Relaxed point defects in Sc6WO12 (R-3)

Each is one defect in a periodic cell, named by the atoms that it adds and removes. Nearby atoms may have rearranged, and its site needn't be the most stable one. Unless it was free, the lattice is the bulk crystal's, which may come from another functional.

N in place of one O atom (NO71Sc36W6, charge +1), loosely relaxed in r2SCAN:
114
Lattice="0 -10.6715 -2.9092 -9.2418 -5.3357 2.9092 -9.2418 0 -8.7277" pbc="T T T"
O -10.805 -10.459 -10.575
O -8.444 -7.053 -9.323
O -12.712 -11.796 -9.231
Sc -10.504 -7.076 -9.018
Sc -10.125 -3.369 -8.978
Sc -14.671 -11.321 -8.945
Sc -7.805 -8.954 -8.768
W -13.856 -7.989 -8.723
Sc -11.375 -10.407 -8.499
O -10.375 -12.228 -8.156
O -16.571 -10.819 -8.207
O -9.877 -8.966 -8.182
O -11.982 -2.883 -8.183
O -7.373 -10.789 -8.011
O -17.459 -14.671 -7.824
O -13.241 -9.489 -7.685
O -15.439 -7.789 -7.678
O -6.305 -7.913 -7.611
O -12.901 -6.729 -7.631
O -8.613 -1.392 -7.626
O -12.355 -13.556 -6.857
O -10.214 -6.607 -6.912
O -7.674 -5.509 -6.908
O -9.877 -3.844 -6.883
O -14.974 -14.586 -6.832
O -14.531 -11.838 -6.805
O -11.198 -10.464 -6.368
O -17.393 -9.073 -6.359
O -8.51 -12.425 -6.307
O -13.124 -4.393 -6.331
O -6.537 -2.418 -6.316
Sc -10.223 -8.621 -6.169
Sc -16.365 -10.869 -6.076
Sc -15.242 -4.367 -6.077
Sc -10.578 -12.391 -6.02
Sc -5.999 -4.38 -6.045
Sc -11.712 -2.954 -6.047
Sc -6.979 -11.172 -5.876
W -13.897 -13.341 -5.783
W -9.251 -5.324 -5.839
Sc -13.085 -10.009 -5.588
Sc -3.778 -10.018 -5.582
O -8.385 -9.391 -5.555
Sc -16.05 -7.674 -5.572
Sc -12.614 -6.247 -5.558
Sc -6.739 -7.746 -5.531
Sc -8.408 -1.946 -5.527
O -5.755 -9.579 -5.289
O -15.018 -9.482 -5.289
O -5.419 -6.277 -5.294
O -11.957 -8.201 -5.217
O -14.675 -6.216 -5.249
O -13.274 -14.837 -4.778
O -8.591 -6.787 -4.79
O -10.856 -5.136 -4.787
O -8.266 -4.041 -4.794
O -12.967 -12.058 -4.746
N -9.184 -9.439 -4.404
O -5.553 -3.956 -3.977
O -5.193 -1.199 -3.952
O -10.297 -11.985 -3.927
O -7.437 -11.12 -3.791
O -13.169 -9.736 -3.46
O -3.456 -6.405 -3.512
O -3.822 -9.742 -3.444
O -6.463 -7.82 -3.429
O -12.799 -6.457 -3.413
Sc -10.097 -13.982 -3.15
Sc -2.47 -8.253 -3.169
Sc -5.435 -5.99 -3.158
Sc -5.888 -9.765 -3.12
Sc -11.844 -8.255 -3.09
Sc -14.749 -5.956 -3.088
W -9.201 -10.64 -2.961
W -4.596 -2.695 -2.892
Sc -6.804 -12.976 -2.719
Sc -12.519 -11.582 -2.716
Sc -3.286 -11.614 -2.653
Sc -8.35 -7.353 -2.686
Sc -11.411 -5.088 -2.679
Sc -2.146 -5.037 -2.688
Sc -7.984 -3.638 -2.679
O -12.008 -13.542 -2.391
O -10.352 -6.956 -2.448
O -1.108 -6.839 -2.43
O -7.322 -5.536 -2.396
O -10.059 -3.612 -2.392
O -5.313 -11.612 -2.331
O -10.855 -10.206 -2.096
O -8.675 -12.185 -1.911
O -4.011 -4.168 -1.851
O -6.26 -2.455 -1.943
O -8.273 -9.386 -1.831
O -3.686 -1.408 -1.824
O -9.917 -14.553 -1.08
O -5.197 -6.503 -1.053
O -0.995 -1.301 -1.058
O -5.574 -9.265 -1.049
O -12.251 -8.205 -1.019
O -2.979 -8.194 -1.028
O -6.501 -13.088 -0.56
O -8.46 -7.049 -0.56
O -11.148 -5.173 -0.565
O -1.907 -5.159 -0.565
O -8.134 -3.791 -0.558
Sc -10.515 -7.079 -0.286
Sc -7.074 -5.571 -0.257
Sc -8.374 -12.599 0.171
Sc -7.915 -8.903 0.229
Sc -3.8 -4.69 0.265
O -10.008 -8.935 0.514
O -5.747 -4.194 0.528
O -7.664 -5.588 1.833
W -9.274 -5.36 2.851

N in place of one O atom (NO71Sc36W6, charge +3), loosely relaxed in r2SCAN:
114
Lattice="0 -10.6715 -2.9092 -9.2418 -5.3357 2.9092 -9.2418 0 -8.7277" pbc="T T T"
O -10.907 -10.463 -10.709
O -12.806 -11.746 -9.315
O -8.475 -7.101 -9.252
O -15.754 -13.208 -9.234
Sc -14.776 -11.376 -8.986
Sc -10.58 -7.041 -9.005
Sc -10.095 -3.293 -8.98
Sc -11.453 -10.248 -8.758
W -13.869 -8.007 -8.706
Sc -7.934 -8.953 -8.508
O -7.415 -10.893 -8.202
O -11.973 -2.844 -8.189
O -10.07 -8.897 -8.112
O -10.503 -11.997 -8.023
O -17.563 -14.773 -7.657
O -15.433 -7.821 -7.657
O -6.128 -7.698 -7.665
O -12.879 -6.726 -7.673
O -8.718 -1.479 -7.673
O -13.097 -9.467 -7.62
O -10.252 -6.408 -6.971
O -12.258 -13.683 -6.867
O -14.496 -11.857 -6.899
O -7.689 -5.493 -6.871
O -14.876 -14.624 -6.842
O -9.865 -3.673 -6.731
O -17.388 -9.132 -6.363
O -8.06 -9.058 -6.441
O -6.632 -2.483 -6.359
O -8.517 -12.432 -6.335
O -13.052 -4.401 -6.318
Sc -16.351 -10.952 -6.059
Sc -7.123 -10.945 -6.104
Sc -9.91 -8.266 -6.117
Sc -15.129 -4.446 -6.045
Sc -5.999 -4.402 -6.033
Sc -11.765 -2.818 -6.039
W -13.885 -13.353 -5.87
Sc -10.631 -12.531 -5.927
W -9.257 -5.228 -5.806
Sc -3.825 -10.03 -5.579
Sc -13.117 -9.936 -5.566
Sc -16.088 -7.716 -5.578
Sc -6.726 -7.746 -5.572
Sc -12.545 -6.287 -5.583
Sc -8.534 -1.988 -5.557
O -10.295 -10.368 -5.535
O -5.779 -9.583 -5.267
O -15.009 -9.527 -5.296
O -14.635 -6.31 -5.277
O -5.372 -6.263 -5.308
O -11.823 -8.237 -5.242
O -12.667 -11.939 -4.997
O -8.684 -6.91 -4.863
O -13.243 -14.719 -4.72
O -10.814 -5.233 -4.733
O -8.256 -4.088 -4.714
N -9.81 -9.806 -4.521
O -7.802 -10.778 -4.054
O -5.624 -3.923 -3.964
O -5.265 -1.19 -3.967
O -10.215 -12.175 -3.794
O -13.171 -9.733 -3.471
O -3.445 -6.42 -3.531
O -3.907 -9.721 -3.428
O -6.498 -7.775 -3.447
O -12.816 -6.471 -3.415
Sc -2.475 -8.282 -3.175
Sc -14.801 -6.073 -3.15
Sc -5.403 -5.97 -3.172
Sc -10.118 -14.158 -3.126
Sc -5.952 -9.71 -3.138
Sc -11.882 -8.237 -3.042
W -4.672 -2.665 -2.873
Sc -12.538 -11.637 -2.764
W -9.213 -10.851 -2.78
Sc -3.392 -11.604 -2.706
Sc -8.345 -7.229 -2.679
Sc -11.453 -5.078 -2.69
Sc -2.183 -5.023 -2.682
Sc -6.722 -13.201 -2.634
Sc -7.921 -3.588 -2.635
O -12.012 -13.59 -2.383
O -5.497 -11.604 -2.4
O -10.359 -6.984 -2.447
O -1.121 -6.856 -2.405
O -7.285 -5.509 -2.366
O -10.016 -3.675 -2.383
O -10.871 -10.285 -2.085
O -8.356 -9.366 -1.985
O -4.066 -4.184 -1.862
O -8.528 -12.223 -1.817
O -6.259 -2.437 -1.831
O -3.712 -1.399 -1.837
O -5.188 -6.587 -1.074
O -0.949 -1.282 -1.124
O -9.836 -14.499 -1.049
O -5.623 -9.311 -0.989
O -3.003 -8.276 -1.041
O -12.283 -8.228 -0.986
O -8.435 -7.09 -0.567
O -11.196 -5.224 -0.58
O -1.896 -5.103 -0.578
O -8.118 -3.858 -0.506
Sc -10.525 -7.116 -0.295
Sc -7.049 -5.648 -0.243
Sc -7.923 -8.962 0.229
Sc -8.413 -12.749 0.29
Sc -3.728 -4.661 0.266
O -7.404 -10.899 0.524
O -9.994 -8.953 0.504
O -5.702 -4.279 0.557
O -7.627 -5.592 1.876
W -9.234 -5.363 2.85

N in place of one O atom (NO71Sc36W6, atomic moments summing to 0.7 μB), loosely relaxed in r2SCAN:
114
Lattice="0 -10.6715 -2.9092 -9.2418 -5.3357 2.9092 -9.2418 0 -8.7277" pbc="T T T"
O -10.831 -10.475 -10.583
O -12.739 -11.8 -9.257
O -8.457 -7.071 -9.263
Sc -14.7 -11.329 -8.963
Sc -10.544 -7.073 -8.984
Sc -10.086 -3.338 -8.972
Sc -11.399 -10.397 -8.494
Sc -7.916 -8.939 -8.504
O -10.354 -12.21 -8.194
O -16.601 -10.862 -8.212
O -7.356 -10.874 -8.193
O -10.007 -8.936 -8.224
O -11.965 -2.868 -8.191
O -17.493 -14.736 -7.695
O -13.256 -9.494 -7.689
O -15.463 -7.798 -7.674
O -6.212 -7.792 -7.677
O -12.906 -6.72 -7.68
O -8.62 -1.495 -7.678
O -14.845 -14.615 -6.859
O -12.264 -13.549 -6.865
O -14.485 -11.856 -6.871
O -10.221 -6.591 -6.891
O -7.641 -5.552 -6.857
O -9.851 -3.852 -6.865
O -8.466 -12.406 -6.353
O -11.133 -10.458 -6.363
O -17.364 -9.136 -6.357
O -8.122 -9.132 -6.368
O -13.092 -4.393 -6.35
O -6.508 -2.476 -6.349
Sc -10.558 -12.394 -6.065
Sc -16.323 -10.946 -6.059
Sc -10.089 -8.621 -6.103
Sc -15.187 -4.393 -6.057
Sc -5.924 -4.409 -6.06
Sc -11.707 -2.931 -6.055
Sc -7.092 -10.937 -6.039
W -13.863 -13.333 -5.814
W -9.245 -5.331 -5.822
Sc -13.014 -9.999 -5.587
Sc -3.772 -10.008 -5.58
Sc -16.018 -7.737 -5.577
Sc -6.785 -7.732 -5.582
Sc -12.568 -6.253 -5.587
Sc -8.393 -2.005 -5.579
O -14.977 -9.547 -5.281
O -5.741 -9.544 -5.281
O -11.996 -8.183 -5.308
O -14.648 -6.261 -5.283
O -5.389 -6.272 -5.288
O -13.242 -14.813 -4.761
O -12.888 -12.054 -4.774
O -8.657 -6.864 -4.775
O -10.832 -5.131 -4.769
O -8.264 -4.074 -4.76
O -10.242 -11.919 -3.975
N -9.905 -9.273 -4.014
O -5.578 -3.948 -3.973
O -5.241 -1.182 -3.957
O -7.596 -10.96 -3.901
O -13.069 -9.741 -3.444
O -3.844 -9.746 -3.447
O -6.513 -7.8 -3.447
O -3.509 -6.48 -3.433
O -12.754 -6.427 -3.449
Sc -11.746 -8.223 -3.16
Sc -5.454 -5.999 -3.153
Sc -10.069 -13.992 -3.131
Sc -5.935 -9.745 -3.148
Sc -2.466 -8.282 -3.147
Sc -14.72 -5.995 -3.146
W -9.245 -10.704 -2.88
W -4.617 -2.67 -2.914
Sc -6.786 -13.044 -2.68
Sc -12.542 -11.611 -2.668
Sc -3.302 -11.61 -2.672
Sc -8.371 -7.271 -2.656
Sc -2.155 -5.081 -2.662
Sc -11.399 -5.04 -2.669
Sc -7.931 -3.59 -2.665
O -11.968 -13.538 -2.378
O -5.373 -11.603 -2.365
O -10.352 -6.87 -2.391
O -1.114 -6.896 -2.366
O -7.333 -5.513 -2.379
O -10.016 -3.579 -2.366
O -8.622 -12.272 -1.859
O -8.299 -9.362 -1.919
O -3.994 -4.154 -1.864
O -6.203 -2.483 -1.866
O -3.633 -1.393 -1.868
O -10.81 -10.567 -1.794
O -9.883 -14.557 -1.054
O -5.628 -9.273 -1.051
O -12.257 -8.213 -1.06
O -5.244 -6.52 -1.053
O -0.973 -1.293 -1.051
O -3.036 -8.217 -1.05
O -6.493 -13.132 -0.526
O -8.465 -7.064 -0.535
O -11.125 -5.136 -0.537
O -1.889 -5.142 -0.532
O -8.12 -3.806 -0.545
Sc -10.56 -7.071 -0.242
Sc -7.076 -5.596 -0.23
W -4.626 -8.001 -0.003
W -0.001 -0.011 -0.001
Sc -8.389 -12.682 0.224
Sc -7.926 -8.93 0.242
Sc -3.78 -4.665 0.237
O -10.012 -8.941 0.529
O -5.736 -4.205 0.538
O -7.649 -5.545 1.854

N in place of one O atom (NO71Sc36W6, charge +2, atomic moments summing to 0.7 μB), loosely relaxed in r2SCAN:
114
Lattice="0 -10.6715 -2.9092 -9.2418 -5.3357 2.9092 -9.2418 0 -8.7277" pbc="T T T"
O -10.903 -10.475 -10.706
O -12.796 -11.756 -9.301
O -8.481 -7.094 -9.244
Sc -14.771 -11.378 -8.982
Sc -10.584 -7.044 -8.989
Sc -10.079 -3.302 -8.986
Sc -11.45 -10.254 -8.756
W -13.871 -8.003 -8.703
Sc -7.958 -8.949 -8.479
O -7.407 -10.883 -8.193
O -11.95 -2.841 -8.192
O -10.078 -8.902 -8.096
O -10.476 -11.995 -8.041
O -6.178 -7.743 -7.683
O -12.885 -6.703 -7.696
O -8.685 -1.481 -7.677
O -17.57 -14.768 -7.649
O -13.105 -9.475 -7.624
O -15.423 -7.822 -7.639
O -10.235 -6.423 -6.961
O -14.856 -14.624 -6.869
O -12.259 -13.638 -6.87
O -14.512 -11.871 -6.905
O -7.662 -5.496 -6.859
O -9.844 -3.684 -6.748
O -17.365 -9.137 -6.358
O -8.098 -9.084 -6.385
O -8.511 -12.432 -6.337
O -13.07 -4.363 -6.343
O -6.597 -2.483 -6.346
Sc -16.334 -10.963 -6.053
Sc -7.14 -10.941 -6.066
Sc -9.96 -8.308 -6.075
Sc -15.143 -4.415 -6.068
Sc -5.938 -4.408 -6.051
Sc -11.745 -2.821 -6.035
W -13.882 -13.353 -5.86
Sc -10.611 -12.467 -5.922
W -9.251 -5.238 -5.813
Sc -3.831 -10.048 -5.585
Sc -13.043 -9.934 -5.561
Sc -16.054 -7.736 -5.555
Sc -6.734 -7.739 -5.583
Sc -12.576 -6.237 -5.584
Sc -8.507 -1.986 -5.556
O -10.557 -10.318 -5.501
O -5.784 -9.574 -5.271
O -14.966 -9.542 -5.29
O -11.934 -8.143 -5.3
O -14.653 -6.28 -5.28
O -5.353 -6.272 -5.322
O -12.747 -11.984 -4.942
O -8.696 -6.913 -4.849
O -13.263 -14.76 -4.739
O -10.819 -5.197 -4.746
O -8.257 -4.089 -4.713
N -10.062 -9.739 -4.396
O -7.692 -10.935 -3.97
O -5.579 -3.94 -3.996
O -5.267 -1.18 -3.951
O -10.25 -12.171 -3.81
O -13.093 -9.738 -3.463
O -6.491 -7.775 -3.46
O -3.454 -6.462 -3.503
O -3.914 -9.739 -3.434
O -12.803 -6.459 -3.423
Sc -2.48 -8.308 -3.166
Sc -5.394 -5.98 -3.183
Sc -10.122 -14.136 -3.125
Sc -5.972 -9.729 -3.141
Sc -11.803 -8.227 -3.13
Sc -14.782 -6.039 -3.141
W -4.639 -2.675 -2.912
W -9.207 -10.834 -2.823
Sc -6.767 -13.135 -2.677
Sc -12.493 -11.649 -2.745
Sc -3.385 -11.611 -2.706
Sc -8.331 -7.227 -2.683
Sc -11.444 -5.071 -2.687
Sc -2.155 -5.057 -2.693
Sc -7.934 -3.588 -2.642
O -10.338 -6.944 -2.45
O -12.02 -13.608 -2.378
O -5.464 -11.61 -2.384
O -1.131 -6.887 -2.379
O -7.278 -5.501 -2.38
O -10.028 -3.648 -2.386
O -8.346 -9.343 -2.027
O -10.833 -10.392 -1.94
O -4.018 -4.19 -1.888
O -6.225 -2.501 -1.854
O -8.598 -12.247 -1.82
O -3.687 -1.413 -1.845
O -5.203 -6.594 -1.08
O -0.929 -1.292 -1.123
O -9.851 -14.519 -1.05
O -5.646 -9.309 -0.983
O -3.009 -8.294 -1.034
O -12.269 -8.197 -1.044
O -8.422 -7.086 -0.567
O -11.19 -5.219 -0.579
O -1.88 -5.105 -0.565
O -6.538 -13.188 -0.53
O -8.131 -3.85 -0.523
Sc -10.522 -7.113 -0.3
Sc -7.05 -5.617 -0.259
Sc -7.909 -8.957 0.227
Sc -3.732 -4.634 0.242
Sc -8.422 -12.74 0.285
O -7.407 -10.897 0.521
O -9.983 -8.952 0.504
O -5.709 -4.237 0.526
O -7.628 -5.559 1.853
W -9.221 -5.364 2.849

N in place of one O atom (NO143Sc72W12, charge -1), relaxed in r2SCAN:
228
Lattice="-4.6209 13.3393 -2.9092 -9.2418 -10.6715 -2.9092 0 5.3357 14.5461" pbc="T T T"
O -13.247 1.178 -4.771
O -12.881 3.939 -4.776
O -10.227 4.053 -3.953
O -9.857 6.816 -3.962
O -11.138 0.189 -3.444
Sc -10.554 -1.742 -3.15
Sc -10.095 1.998 -3.144
W -9.243 5.333 -2.906
Sc -8.395 -7.344 -2.676
Sc -7.924 -3.607 -2.673
Sc -6.786 2.932 -2.666
Sc -12.544 4.397 -2.672
Sc -8.393 8.666 -2.674
O -10.357 -6.878 -2.384
O -7.348 -5.539 -2.38
O -10.015 -3.607 -2.382
O -5.74 1.125 -2.371
O -11.98 2.464 -2.373
O -5.399 4.398 -2.374
O -7.349 10.472 -2.376
O -6.218 -2.463 -1.861
O -8.631 3.849 -1.853
O -10.839 5.544 -1.86
O -8.273 6.612 -1.856
O -10.21 -1.288 -1.059
O -7.645 -0.21 -1.049
O -9.871 1.48 -1.048
O -5.607 6.723 -1.046
O -3.027 7.786 -1.046
O -5.239 9.485 -1.049
O -8.462 -7.077 -0.54
O -8.122 -3.8 -0.541
O -3.847 0.931 -0.532
O -6.518 2.863 -0.529
O -12.75 4.211 -0.544
O -3.508 4.208 -0.539
O -8.466 8.933 -0.534
Sc -7.08 -5.607 -0.242
Sc -10.086 -3.338 -0.243
Sc -5.942 0.93 -0.238
Sc -11.72 2.394 -0.218
Sc -2.467 2.399 -0.244
Sc -5.47 4.669 -0.238
Sc -7.083 10.398 -0.236
W -9.252 -0.004 0.002
W -4.626 7.998 0.002
Sc -6.781 -2.397 0.235
Sc -3.308 -0.936 0.235
Sc -8.403 3.331 0.248
Sc -11.396 5.593 0.239
Sc -2.161 5.605 0.231
Sc -7.931 7.072 0.246
Sc -3.78 11.33 0.245
O -5.733 -4.207 0.528
O -5.396 -0.932 0.532
O -10.367 3.784 0.538
O -7.357 5.141 0.537
O -10.022 7.069 0.529
O -5.739 11.795 0.535
O -8.618 -1.489 1.044
O -10.836 0.183 1.039
O -1.597 0.202 1.045
O -8.268 1.276 1.047
O -4.009 6.509 1.046
O -3.643 9.274 1.046
O -6.214 8.212 1.055
O -7.646 -5.528 1.842
O -9.856 -3.844 1.85
O -5.599 1.388 1.854
O -12.232 2.383 1.895
O -3.03 2.465 1.852
O -5.247 4.152 1.86
O -7.647 10.46 1.863
O -6.51 -2.471 2.371
O -3.505 -1.135 2.373
O -8.47 3.596 2.378
O -11.134 5.515 2.372
O -1.893 5.526 2.365
O -8.126 6.885 2.38
O -3.85 11.594 2.378
Sc -5.938 -4.401 2.666
Sc -5.467 -0.666 2.67
Sc -10.582 3.574 2.683
Sc -1.311 3.599 2.66
Sc -7.094 5.07 2.675
Sc -10.102 7.322 2.666
Sc -5.938 11.606 2.693
W -9.235 -5.333 2.907
W -4.625 2.666 2.906
W -9.242 10.665 2.911
Sc -8.408 -1.998 3.144
Sc -11.46 0.311 3.144
Sc -2.158 0.259 3.144
Sc -13.035 5.937 3.14
Sc -3.779 5.993 3.145
Sc -3.317 9.721 3.147
Sc -7.94 1.73 3.151
Sc -6.772 8.285 3.173
O -10.365 -1.547 3.45
O -7.348 -0.197 3.442
O -0.776 1.729 3.414
O -5.738 6.466 3.443
O -11.979 7.795 3.437
O -2.729 7.791 3.424
O -10.007 1.727 3.457
O -5.395 9.753 3.457
O -8.263 -4.042 3.946
O -4.008 1.176 3.948
O -8.586 -6.778 3.958
O -6.215 2.871 3.959
O -12.83 3.911 3.989
O -3.642 3.94 3.953
O -8.623 9.191 3.97
O -8.278 11.95 3.957
N -5.177 14.87 4.745
O -5.599 -3.955 4.769
O -5.24 -1.191 4.765
O -10.196 4.049 4.771
O -0.968 4.059 4.758
O -7.641 5.133 4.771
O -9.864 6.809 4.762
O -5.647 12.072 4.779
O -8.464 -1.739 5.284
O -11.114 0.198 5.298
O -1.901 0.196 5.271
O -8.117 1.536 5.291
O -13.088 6.251 5.28
O -3.844 6.261 5.279
O -6.5 8.209 5.296
O -3.494 9.504 5.261
Sc -0.867 2.012 5.543
Sc -10.556 -1.733 5.566
Sc -7.082 -0.277 5.577
Sc -10.08 1.992 5.584
Sc -5.933 6.281 5.586
Sc -11.707 7.721 5.564
Sc -2.455 7.731 5.574
Sc -5.41 10.092 5.632
W -4.667 13.468 5.731
W -9.238 5.332 5.818
Sc -7.927 -3.613 6.049
Sc -3.78 0.662 6.053
Sc -6.774 2.934 6.059
Sc -12.549 4.388 6.055
Sc -3.315 4.402 6.056
Sc -8.376 8.679 6.064
Sc -7.888 12.413 6.055
O -2.749 2.469 6.333
O -10.017 -3.6 6.351
O -5.738 1.121 6.352
O -11.963 2.464 6.356
O -5.398 4.401 6.351
O -10.356 9.118 6.352
O -7.349 10.479 6.367
O -4.036 11.697 6.841
O -6.221 -2.467 6.864
O -8.613 3.854 6.873
O -10.835 5.534 6.868
O -1.591 5.539 6.86
O -8.265 6.618 6.868
O -6.221 13.56 6.892
O -10.217 -1.28 7.677
O -7.642 -0.214 7.677
O -9.845 1.486 7.685
O -5.604 6.701 7.691
O -12.272 7.787 7.671
O -3.032 7.778 7.68
O -5.285 9.439 7.694
O -8.123 -3.803 8.191
O -3.843 0.931 8.189
O -6.51 2.854 8.196
O -3.505 4.212 8.186
O -8.471 8.929 8.205
O -8.126 12.211 8.198
Sc -10.082 -3.332 8.486
Sc -5.924 0.923 8.488
Sc -11.708 2.381 8.484
Sc -2.463 2.402 8.482
Sc -5.469 4.666 8.491
Sc -10.558 8.928 8.488
Sc -7.098 10.401 8.497
W -9.237 -0.007 8.724
W -4.624 7.991 8.736
Sc -3.783 11.345 8.892
Sc -6.767 -2.409 8.963
Sc -8.397 3.32 8.964
Sc -11.399 5.593 8.965
Sc -2.16 5.607 8.965
Sc -7.927 7.061 8.968
Sc -6.765 13.592 8.962
O -5.388 -0.939 9.259
O -10.36 3.786 9.261
O -1.12 3.807 9.267
O -7.358 5.129 9.264
O -10.023 7.066 9.264
O -5.748 11.785 9.273
O -5.399 15.075 9.264
O -8.619 -1.495 9.774
O -10.835 0.203 9.772
O -8.26 1.266 9.781
O -4.002 6.501 9.787
O -6.216 8.183 9.798
O -3.647 9.278 9.765
O -5.595 1.384 10.589
O -3.034 2.481 10.582
O -5.249 4.149 10.59
O -7.65 10.451 10.596
O -6.51 -2.479 11.101
O -8.466 3.59 11.1
O -1.888 5.534 11.109
O -8.134 6.868 11.109
O -3.849 11.599 11.109
O -6.508 13.53 11.109
O -3.506 14.868 11.108
Sc -5.463 -0.672 11.389
Sc -1.309 3.601 11.394
Sc -7.088 5.059 11.403
Sc -5.922 11.598 11.393
Sc -5.466 15.337 11.395
W -4.618 2.666 11.635
W -4.62 18.67 11.633
Sc -3.776 6 11.877
Sc -3.31 9.741 11.861
O -2.729 7.808 12.168
O -3.994 1.186 12.685
O -3.649 3.947 12.689
O -0.98 4.055 13.495
O -0.619 6.818 13.496

Mg in place of one Sc atom (MgO72Sc35W6, charge -1), relaxed in r2SCAN:
114
Lattice="0 -10.6715 -2.9092 -9.2418 -5.3357 2.9092 -9.2418 0 -8.7277" pbc="T T T"
W -9.239 -10.665 -11.627
O -10.839 -10.48 -10.589
O -12.75 -11.812 -9.256
O -8.486 -7.062 -9.254
Sc -14.708 -11.341 -8.965
Sc -10.074 -3.329 -8.955
Sc -10.577 -7.086 -8.945
Sc -11.402 -10.415 -8.458
Sc -8.009 -8.93 -8.448
O -10.341 -12.217 -8.203
O -16.596 -10.871 -8.193
O -7.35 -10.848 -8.203
O -10.06 -8.936 -8.206
O -11.961 -2.86 -8.194
O -17.529 -14.721 -7.666
O -13.268 -9.486 -7.682
O -15.461 -7.779 -7.687
O -6.231 -7.827 -7.688
O -12.856 -6.736 -7.703
O -8.601 -1.479 -7.689
O -14.803 -14.624 -6.896
O -12.259 -13.537 -6.855
O -14.49 -11.863 -6.87
O -10.202 -6.572 -6.867
O -7.634 -5.563 -6.87
O -9.832 -3.816 -6.854
O -8.453 -12.403 -6.355
O -11.187 -10.538 -6.365
O -17.358 -9.13 -6.357
O -13.063 -4.418 -6.366
O -6.485 -2.454 -6.362
O -8.18 -9.11 -6.335
Sc -10.539 -12.407 -6.072
Sc -16.33 -10.945 -6.053
Sc -7.125 -10.888 -6.072
Mg -10.126 -8.784 -6.052
Sc -15.147 -4.403 -6.067
Sc -5.96 -4.398 -6.046
Sc -11.684 -2.95 -6.05
W -13.872 -13.339 -5.817
W -9.245 -5.362 -5.824
Sc -13.001 -9.99 -5.574
Sc -3.783 -10.004 -5.587
Sc -16.001 -7.733 -5.586
Sc -6.821 -7.727 -5.593
Sc -12.509 -6.298 -5.594
Sc -8.384 -2.02 -5.59
O -14.981 -9.548 -5.281
O -5.746 -9.532 -5.293
O -11.938 -8.215 -5.303
O -14.614 -6.273 -5.305
O -5.409 -6.27 -5.284
O -13.252 -14.841 -4.778
O -10.826 -5.106 -4.765
O -8.214 -4.027 -4.799
O -12.927 -12.073 -4.745
O -8.582 -6.735 -4.71
O -10.214 -11.949 -3.968
O -7.636 -10.89 -3.952
O -9.845 -9.182 -3.958
O -5.586 -3.952 -3.951
O -5.248 -1.184 -3.956
O -12.736 -6.456 -3.457
O -13.089 -9.73 -3.435
O -3.85 -9.739 -3.449
O -6.517 -7.814 -3.441
O -3.511 -6.463 -3.443
Sc -5.942 -9.743 -3.155
Sc -11.698 -8.26 -3.183
Sc -2.466 -8.271 -3.158
Sc -14.698 -5.981 -3.154
Sc -5.475 -6.009 -3.151
Sc -10.077 -13.992 -3.148
W -9.255 -10.649 -2.931
W -4.619 -2.659 -2.915
Sc -6.792 -13.061 -2.672
Sc -12.571 -11.599 -2.668
Sc -3.307 -11.605 -2.666
Sc -8.398 -7.339 -2.66
Sc -11.396 -5.056 -2.672
Sc -2.152 -5.067 -2.669
Sc -7.913 -3.603 -2.695
O -11.975 -13.531 -2.381
O -5.393 -11.605 -2.373
O -10.358 -6.87 -2.374
O -1.126 -6.883 -2.368
O -7.346 -5.533 -2.366
O -9.998 -3.608 -2.377
O -8.626 -12.161 -1.864
O -10.833 -10.484 -1.855
O -8.262 -9.399 -1.854
O -3.977 -4.144 -1.862
O -3.637 -1.382 -1.862
O -6.196 -2.485 -1.847
O -9.868 -14.525 -1.053
O -5.611 -9.283 -1.051
O -12.266 -8.198 -1.061
O -3.052 -8.215 -1.075
O -5.243 -6.514 -1.051
O -0.963 -1.28 -1.051
O -6.513 -13.146 -0.533
O -8.469 -7.067 -0.529
O -11.134 -5.131 -0.534
O -1.876 -5.135 -0.531
O -8.123 -3.796 -0.535
Sc -10.561 -7.066 -0.235
Sc -7.08 -5.601 -0.232
W -4.622 -8.007 -0.011
Sc -8.404 -12.674 0.234
Sc -7.925 -8.936 0.234
Sc -3.762 -4.665 0.228
O -10.012 -8.936 0.529
O -5.724 -4.203 0.529
O -7.641 -5.517 1.861
